Relaxed structures from a DFT study of the step BH3(g) + H* → BH2* + H2(g) (at a surface Ge atom next to Ge) on H-covered Si(001)-2×1

They can include metastable forms, forms that only their symmetry keeps from distorting, and reference structures, such as a clean host or a free molecule. Many lattices were held, and may come from another functional. Learned potentials proposed many of the starting structures, and made any amorphous part.

A slab (1 B, 2 Ge, 49 H and 110 Si atoms), relaxed in r2SCAN+rVV10 with the first 64 atoms held:
162
Lattice="15.3748 0 0 0 15.3748 0 0 0 21" pbc="T T F"
H 1.922 0.789 4.75
H 5.766 0.789 4.75
H 9.609 0.789 4.75
H 13.453 0.789 4.75
H 1.922 3.055 4.75
H 5.766 3.055 4.75
H 9.609 3.055 4.75
H 13.453 3.055 4.75
H 1.922 4.633 4.75
H 5.766 4.633 4.75
H 9.609 4.633 4.75
H 13.453 4.633 4.75
H 1.922 6.899 4.75
H 5.766 6.899 4.75
H 9.609 6.899 4.75
H 13.453 6.899 4.75
H 1.922 8.476 4.75
H 5.766 8.476 4.75
H 9.609 8.476 4.75
H 13.453 8.476 4.75
H 1.922 10.742 4.75
H 5.766 10.742 4.75
H 9.609 10.742 4.75
H 13.453 10.742 4.75
H 1.922 12.32 4.75
H 5.766 12.32 4.75
H 9.609 12.32 4.75
H 13.453 12.32 4.75
H 1.922 14.586 4.75
H 5.766 14.586 4.75
H 9.609 14.586 4.75
H 13.453 14.586 4.75
Si 1.922 1.922 5.718
Si 5.766 1.922 5.718
Si 9.609 1.922 5.718
Si 13.453 1.922 5.718
Si 1.922 5.766 5.718
Si 5.766 5.766 5.718
Si 9.609 5.766 5.718
Si 13.453 5.766 5.718
Si 1.922 9.609 5.718
Si 5.766 9.609 5.718
Si 9.609 9.609 5.718
Si 13.453 9.609 5.718
Si 1.922 13.453 5.718
Si 5.766 13.453 5.718
Si 9.609 13.453 5.718
Si 13.453 13.453 5.718
Si 0 1.922 7.077
Si 3.844 1.922 7.077
Si 7.687 1.922 7.077
Si 11.531 1.922 7.077
Si 0 5.766 7.077
Si 3.844 5.766 7.077
Si 7.687 5.766 7.077
Si 11.531 5.766 7.077
Si 0 9.609 7.077
Si 3.844 9.609 7.077
Si 7.687 9.609 7.077
Si 11.531 9.609 7.077
Si 0 13.453 7.077
Si 3.844 13.453 7.077
Si 7.687 13.453 7.077
Si 11.531 13.453 7.077
Si 3.877 0 8.432
Si 7.654 0 8.432
Si 11.565 0 8.432
Si 15.342 0 8.432
Si 3.872 3.841 8.428
Si 7.661 3.846 8.437
Si 11.56 3.847 8.438
Si 15.345 3.841 8.427
Si 3.874 7.687 8.431
Si 7.656 7.687 8.432
Si 11.564 7.687 8.435
Si 15.34 7.687 8.432
Si 3.873 11.533 8.428
Si 7.661 11.529 8.437
Si 11.56 11.528 8.438
Si 15.345 11.534 8.427
Si 1.922 0 9.703
Si 9.61 0 9.702
Si 1.921 3.842 9.702
Si 9.609 3.858 9.729
Si 1.92 7.687 9.703
Si 9.608 7.687 9.711
Si 1.921 11.533 9.702
Si 9.609 11.517 9.729
Si 5.766 0 9.872
Si 13.454 0 9.872
Si 5.761 3.833 9.861
Si 13.46 3.836 9.862
Si 5.765 7.687 9.867
Si 13.453 7.687 9.876
Si 5.761 11.542 9.861
Si 13.46 11.539 9.862
Si 1.922 1.921 11.017
Si 9.611 1.92 11.02
Si 1.919 5.764 11.015
Si 1.919 9.611 11.015
Si 1.922 13.453 11.017
Si 9.611 13.454 11.02
Si 9.626 5.793 11.056
Si 9.626 9.581 11.056
Si 5.749 5.753 11.249
Si 5.75 9.621 11.249
Si 5.766 1.92 11.274
Si 13.453 1.921 11.271
Si 13.46 5.75 11.258
Si 13.46 9.625 11.258
Si 5.766 13.455 11.274
Si 13.453 13.454 11.271
Si 0.11 1.922 12.509
Si 3.734 1.921 12.509
Si 7.799 1.917 12.512
Si 11.422 1.919 12.512
Si 7.759 5.726 12.507
Si 0.109 5.763 12.507
Si 3.731 5.762 12.504
Si 11.456 5.753 12.523
Si 0.109 9.612 12.507
Si 3.731 9.613 12.504
Si 7.759 9.649 12.507
Si 11.456 9.622 12.523
Si 0.11 13.453 12.509
Si 3.734 13.454 12.509
Si 7.799 13.457 12.512
Si 11.422 13.456 12.512
Si 0.718 0 13.727
Si 3.125 0 13.728
Si 8.408 0 13.731
Si 10.815 0 13.73
Si 0.718 3.844 13.728
Si 3.125 3.843 13.727
Si 8.411 3.829 13.739
Si 10.819 3.836 13.733
Si 0.718 7.687 13.723
Si 3.128 7.687 13.719
Si 0.718 11.531 13.728
Si 3.125 11.532 13.727
Si 8.411 11.546 13.739
Si 10.819 11.539 13.733
Ge 8.19 7.687 13.789
Ge 11.225 7.687 13.904
H 12.387 7.687 14.927
H 0.184 0 15.121
H 3.66 0 15.121
H 7.871 0 15.123
H 11.35 0 15.123
H 0.184 3.844 15.121
H 3.663 3.847 15.119
H 7.871 3.832 15.129
H 11.348 3.83 15.128
H 0.194 7.687 15.12
H 3.666 7.688 15.111
H 0.184 11.53 15.121
H 3.663 11.528 15.119
H 7.871 11.542 15.129
H 11.348 11.546 15.128
B 9.509 7.687 15.276
H 9.63 6.644 15.857
H 9.629 8.729 15.858

A slab (1 B, 2 Ge, 49 H and 110 Si atoms), relaxed in rev-vdW-DF2 with the first 64 atoms held:
162
Lattice="15.3748 0 0 0 15.3748 0 0 0 21" pbc="T T F"
H 1.922 0.789 4.75
H 5.766 0.789 4.75
H 9.609 0.789 4.75
H 13.453 0.789 4.75
H 1.922 3.055 4.75
H 5.766 3.055 4.75
H 9.609 3.055 4.75
H 13.453 3.055 4.75
H 1.922 4.633 4.75
H 5.766 4.633 4.75
H 9.609 4.633 4.75
H 13.453 4.633 4.75
H 1.922 6.899 4.75
H 5.766 6.899 4.75
H 9.609 6.899 4.75
H 13.453 6.899 4.75
H 1.922 8.476 4.75
H 5.766 8.476 4.75
H 9.609 8.476 4.75
H 13.453 8.476 4.75
H 1.922 10.742 4.75
H 5.766 10.742 4.75
H 9.609 10.742 4.75
H 13.453 10.742 4.75
H 1.922 12.32 4.75
H 5.766 12.32 4.75
H 9.609 12.32 4.75
H 13.453 12.32 4.75
H 1.922 14.586 4.75
H 5.766 14.586 4.75
H 9.609 14.586 4.75
H 13.453 14.586 4.75
Si 1.922 1.922 5.718
Si 5.766 1.922 5.718
Si 9.609 1.922 5.718
Si 13.453 1.922 5.718
Si 1.922 5.766 5.718
Si 5.766 5.766 5.718
Si 9.609 5.766 5.718
Si 13.453 5.766 5.718
Si 1.922 9.609 5.718
Si 5.766 9.609 5.718
Si 9.609 9.609 5.718
Si 13.453 9.609 5.718
Si 1.922 13.453 5.718
Si 5.766 13.453 5.718
Si 9.609 13.453 5.718
Si 13.453 13.453 5.718
Si 0 1.922 7.077
Si 3.844 1.922 7.077
Si 7.687 1.922 7.077
Si 11.531 1.922 7.077
Si 0 5.766 7.077
Si 3.844 5.766 7.077
Si 7.687 5.766 7.077
Si 11.531 5.766 7.077
Si 0 9.609 7.077
Si 3.844 9.609 7.077
Si 7.687 9.609 7.077
Si 11.531 9.609 7.077
Si 0 13.453 7.077
Si 3.844 13.453 7.077
Si 7.687 13.453 7.077
Si 11.531 13.453 7.077
Si 3.876 0 8.445
Si 7.654 0 8.444
Si 11.566 0 8.444
Si 15.343 0 8.444
Si 3.872 3.841 8.439
Si 7.662 3.846 8.449
Si 11.559 3.847 8.45
Si 15.345 3.841 8.438
Si 3.873 7.687 8.443
Si 7.656 7.687 8.444
Si 11.565 7.687 8.447
Si 15.339 7.687 8.444
Si 3.872 11.533 8.439
Si 7.662 11.529 8.449
Si 11.559 11.528 8.45
Si 15.346 11.534 8.438
Si 1.922 0 9.728
Si 9.61 0 9.724
Si 1.921 3.841 9.727
Si 1.919 7.687 9.728
Si 9.607 7.687 9.734
Si 1.921 11.534 9.727
Si 9.609 3.859 9.753
Si 9.609 11.516 9.753
Si 5.765 0 9.893
Si 13.455 0 9.893
Si 5.76 3.832 9.88
Si 13.46 3.835 9.881
Si 5.765 7.687 9.887
Si 13.453 7.687 9.898
Si 5.761 11.543 9.88
Si 13.46 11.54 9.881
Si 1.919 5.764 11.049
Si 1.919 9.611 11.049
Si 1.922 1.921 11.053
Si 9.611 1.92 11.054
Si 9.626 5.794 11.093
Si 9.626 9.58 11.093
Si 1.922 13.454 11.053
Si 9.611 13.455 11.054
Si 5.766 1.92 11.303
Si 13.453 1.921 11.3
Si 13.46 5.748 11.287
Si 5.749 5.753 11.277
Si 5.749 9.622 11.277
Si 13.46 9.627 11.287
Si 5.766 13.455 11.303
Si 13.453 13.454 11.301
Si 0.106 5.763 12.549
Si 3.734 5.761 12.546
Si 0.106 9.612 12.549
Si 3.734 9.614 12.546
Si 0.107 1.922 12.553
Si 3.737 1.921 12.553
Si 7.796 1.916 12.553
Si 11.425 1.918 12.553
Si 7.755 5.726 12.551
Si 11.459 5.752 12.566
Si 7.756 9.648 12.551
Si 11.459 9.623 12.566
Si 0.107 13.453 12.553
Si 3.737 13.454 12.553
Si 7.796 13.458 12.552
Si 11.425 13.457 12.553
Si 0.713 0 13.783
Si 3.13 0 13.784
Si 8.403 0 13.785
Si 10.82 0 13.783
Si 0.713 3.844 13.783
Si 3.13 3.843 13.782
Si 8.407 3.827 13.792
Si 10.824 3.835 13.786
Si 0.713 7.687 13.776
Si 3.133 7.687 13.771
Si 0.713 11.531 13.782
Si 3.13 11.532 13.782
Si 8.407 11.548 13.792
Si 10.824 11.54 13.786
Ge 8.179 7.687 13.859
Ge 11.235 7.687 13.964
H 12.42 7.687 14.984
H 0.167 -0.001 15.186
H 3.677 0 15.186
H 7.854 0 15.186
H 11.367 0 15.185
H 0.167 3.845 15.185
H 3.68 3.848 15.183
H 7.856 3.829 15.192
H 11.364 3.827 15.191
H 0.176 7.687 15.181
H 3.682 7.688 15.173
H 0.167 11.529 15.185
H 3.68 11.527 15.183
H 7.856 11.546 15.192
H 11.364 11.548 15.191
B 9.515 7.687 15.346
H 9.63 6.637 15.932
H 9.629 8.736 15.933

A slab (1 B, 2 Ge, 49 H and 110 Si atoms), relaxed in PBEsol with the first 64 atoms held:
162
Lattice="15.3748 0 0 0 15.3748 0 0 0 21" pbc="T T F"
H 1.922 0.789 4.75
H 5.766 0.789 4.75
H 9.609 0.789 4.75
H 13.453 0.789 4.75
H 1.922 3.055 4.75
H 5.766 3.055 4.75
H 9.609 3.055 4.75
H 13.453 3.055 4.75
H 1.922 4.633 4.75
H 5.766 4.633 4.75
H 9.609 4.633 4.75
H 13.453 4.633 4.75
H 1.922 6.899 4.75
H 5.766 6.899 4.75
H 9.609 6.899 4.75
H 13.453 6.899 4.75
H 1.922 8.476 4.75
H 5.766 8.476 4.75
H 9.609 8.476 4.75
H 13.453 8.476 4.75
H 1.922 10.742 4.75
H 5.766 10.742 4.75
H 9.609 10.742 4.75
H 13.453 10.742 4.75
H 1.922 12.32 4.75
H 5.766 12.32 4.75
H 9.609 12.32 4.75
H 13.453 12.32 4.75
H 1.922 14.586 4.75
H 5.766 14.586 4.75
H 9.609 14.586 4.75
H 13.453 14.586 4.75
Si 1.922 1.922 5.718
Si 5.766 1.922 5.718
Si 9.609 1.922 5.718
Si 13.453 1.922 5.718
Si 1.922 5.766 5.718
Si 5.766 5.766 5.718
Si 9.609 5.766 5.718
Si 13.453 5.766 5.718
Si 1.922 9.609 5.718
Si 5.766 9.609 5.718
Si 9.609 9.609 5.718
Si 13.453 9.609 5.718
Si 1.922 13.453 5.718
Si 5.766 13.453 5.718
Si 9.609 13.453 5.718
Si 13.453 13.453 5.718
Si 0 1.922 7.077
Si 3.844 1.922 7.077
Si 7.687 1.922 7.077
Si 11.531 1.922 7.077
Si 0 5.766 7.077
Si 3.844 5.766 7.077
Si 7.687 5.766 7.077
Si 11.531 5.766 7.077
Si 0 9.609 7.077
Si 3.844 9.609 7.077
Si 7.687 9.609 7.077
Si 11.531 9.609 7.077
Si 0 13.453 7.077
Si 3.844 13.453 7.077
Si 7.687 13.453 7.077
Si 11.531 13.453 7.077
Si 3.878 0 8.432
Si 7.652 0 8.431
Si 11.567 0 8.432
Si 15.34 0 8.432
Si 3.874 3.841 8.428
Si 7.66 3.846 8.438
Si 11.561 3.847 8.438
Si 15.343 3.841 8.427
Si 3.875 7.687 8.43
Si 7.653 7.687 8.432
Si 11.567 7.687 8.435
Si 15.337 7.687 8.432
Si 3.874 11.533 8.428
Si 7.661 11.529 8.438
Si 11.561 11.528 8.438
Si 15.343 11.534 8.427
Si 1.921 0 9.702
Si 9.609 0 9.699
Si 1.921 3.842 9.702
Si 9.61 3.86 9.73
Si 1.92 7.687 9.703
Si 9.608 7.687 9.707
Si 1.921 11.533 9.702
Si 9.61 11.515 9.731
Si 5.765 0 9.872
Si 13.454 0 9.873
Si 5.76 3.833 9.861
Si 13.459 3.836 9.863
Si 5.764 7.687 9.867
Si 13.453 7.687 9.878
Si 5.761 11.542 9.861
Si 13.459 11.538 9.863
Si 1.921 1.921 11.019
Si 9.61 1.92 11.02
Si 1.92 5.764 11.016
Si 1.92 9.611 11.016
Si 1.921 13.454 11.019
Si 9.61 13.455 11.02
Si 9.629 5.796 11.06
Si 9.629 9.578 11.06
Si 5.748 5.754 11.248
Si 5.748 9.62 11.248
Si 5.766 1.92 11.272
Si 13.453 1.921 11.27
Si 13.459 5.75 11.259
Si 13.459 9.625 11.259
Si 5.765 13.455 11.272
Si 13.453 13.454 11.27
Si 0.108 1.921 12.508
Si 3.735 1.92 12.508
Si 7.797 1.916 12.509
Si 11.423 1.918 12.509
Si 7.758 5.726 12.505
Si 0.107 5.762 12.505
Si 3.732 5.762 12.505
Si 11.458 5.76 12.529
Si 0.108 9.612 12.505
Si 3.732 9.613 12.505
Si 7.758 9.647 12.505
Si 11.458 9.614 12.529
Si 0.108 13.453 12.508
Si 3.735 13.454 12.508
Si 7.797 13.458 12.509
Si 11.423 13.457 12.509
Si 0.721 0 13.723
Si 3.121 0 13.724
Si 8.411 0 13.726
Si 10.811 0 13.725
Si 0.722 3.843 13.722
Si 3.122 3.841 13.722
Si 8.416 3.828 13.731
Si 10.816 3.837 13.724
Si 0.719 7.687 13.717
Si 3.122 7.687 13.715
Si 0.722 11.531 13.722
Si 3.122 11.533 13.722
Si 8.415 11.547 13.731
Si 10.816 11.538 13.724
Ge 8.214 7.687 13.779
Ge 11.233 7.687 13.924
H 12.422 7.687 14.927
H 0.188 -0.001 15.132
H 3.655 0 15.132
H 7.875 -0.001 15.134
H 11.345 0 15.133
H 0.19 3.844 15.131
H 3.657 3.845 15.13
H 7.878 3.833 15.137
H 11.339 3.826 15.136
H 0.192 7.687 15.128
H 3.657 7.688 15.124
H 0.19 11.53 15.131
H 3.657 11.53 15.13
H 7.878 11.541 15.137
H 11.338 11.549 15.137
B 9.53 7.685 15.262
H 9.633 6.632 15.851
H 9.632 8.738 15.853
